Relaxed surfaces of Na2Ba3Sr3Ca2B6N12 (P-1)

Miller indices refer to the conventional cell with roughly a = 7.6 Å, b = 7.6 Å, c = 7.6 Å, alpha = 89.4°, beta = 92.9°, gamma = 91.0°. A slab's termination, or an adsorbate's site, needn't be the most stable one. Unless it was free, the lattice is the bulk crystal's, which may come from another functional.

A (01-1) slab (12 B, 6 Ba, 4 Ca, 24 N, 4 Na and 6 Sr atoms), relaxed in r2SCAN with the first 24 atoms held:
56
Lattice="7.6246 0 0 0.5649 10.8682 0 0 0 24.901" pbc="T T F"
N 4.78 8.103 11.429
Na 0 0 11.525
Ba 3.812 0 11.525
N 0.722 2.677 11.521
Ba 0.282 5.434 11.525
Na 4.095 5.434 11.525
B 6.125 8.146 11.473
Ca 2.297 8.157 11.488
N 7.468 8.191 11.53
B 2.065 2.723 11.577
Ca 5.892 2.711 11.562
N 3.41 2.765 11.622
N 2.247 6.418 13.297
N 2.331 9.875 13.279
N 5.844 1.016 13.35
N 5.969 4.398 13.381
B 1.902 0.014 14.162
B 5.808 0.007 14.241
Sr 0.197 2.707 14.215
Sr 4.01 2.707 14.215
B 2.211 5.408 14.189
Sr 0.48 8.141 14.215
Ba 4.292 8.141 14.215
B 6.117 5.4 14.268
N 2.079 1.068 8.403
Ba 3.98 2.791 8.445
N 1.94 4.338 8.452
N 6.179 6.521 8.458
N 6.04 9.789 8.472
Sr 4.29 8.071 8.784
Sr 7.933 8.237 8.789
Sr 0.245 2.615 8.887
B 5.722 0.027 9.147
B 6.033 5.394 9.127
B 2.13 5.485 9.077
B 2.468 10.81 9.069
N 2.26 6.6 9.817
N 2.339 9.717 9.84
N 5.89 1.11 9.929
N 5.936 4.299 9.906
N 2.038 0.967 15.142
N 2.211 4.447 15.173
N 6.223 6.367 15.237
N 6.374 9.916 15.232
Na 4.005 0.163 16.435
Na 0.517 5.589 16.485
N 4.547 2.595 16.827
N 7.257 2.616 16.808
Ca 2.072 2.726 16.771
N 1.084 8.067 16.831
Ca 6.228 8.137 16.827
B 5.905 2.593 16.86
Ba 4.301 5.32 16.913
Ba 0.763 10.793 16.871
N 3.792 8.048 16.975
B 2.438 8.051 16.955

A (10-1) slab (12 B, 6 Ba, 4 Ca, 24 N, 4 Na and 6 Sr atoms), relaxed in r2SCAN with the first 20 atoms held:
56
Lattice="7.6621 0 0 -0.0831 10.5127 0 0 0 26.8895" pbc="T T F"
N 1.622 9.61 11.643
N 5.686 0.856 11.737
N 1.755 6.138 11.661
N 5.593 4.399 11.753
N 6.896 7.92 13.344
N 3.119 2.666 13.434
Sr 3.662 5.242 13.445
Na 7.493 5.242 13.445
Ca 1.696 7.864 13.406
B 5.551 7.869 13.399
Na 3.62 10.499 13.445
Sr 7.451 10.499 13.445
N 0.428 2.565 13.545
B 1.773 2.615 13.49
Ca 5.627 2.621 13.484
N 4.205 7.819 13.456
N 1.731 6.086 15.137
N 5.702 0.875 15.247
N 5.568 4.347 15.229
N 1.638 9.629 15.152
B 1.801 7.844 7.948
N 3.172 7.873 7.899
N 0.487 8.025 8.119
Ca 5.771 8.011 8.138
Sr 2.927 10.31 8.062
Na 3.414 5.595 8.444
N 5.143 10.015 9.444
N 1.724 0.956 9.731
N 2.008 4.294 9.747
N 5.584 6.271 9.801
Ba 7.58 2.808 10.405
B 5.53 0.155 10.595
Sr 0.01 7.664 10.649
B 1.665 0.023 10.686
B 1.883 5.224 10.687
Ba 3.642 2.517 10.753
B 5.584 5.333 10.777
Ba 3.725 8.038 10.802
B 1.587 0.028 16.138
Sr 7.477 2.701 16.08
Ba 7.275 7.74 16.06
B 5.438 5.249 16.198
B 1.515 5.311 16.22
B 5.598 10.423 16.174
Ba 3.749 2.409 16.303
Ba 3.538 7.979 16.546
N 1.464 0.955 17.114
N 5.598 9.471 17.1
N 5.396 6.163 17.171
N 1.192 4.581 17.321
Na 7.007 0.319 18.422
Ca 1.721 2.642 18.77
Sr 6.733 5.021 18.787
N 6.76 2.606 18.887
B 5.39 2.573 19.017
N 4.06 2.672 18.996
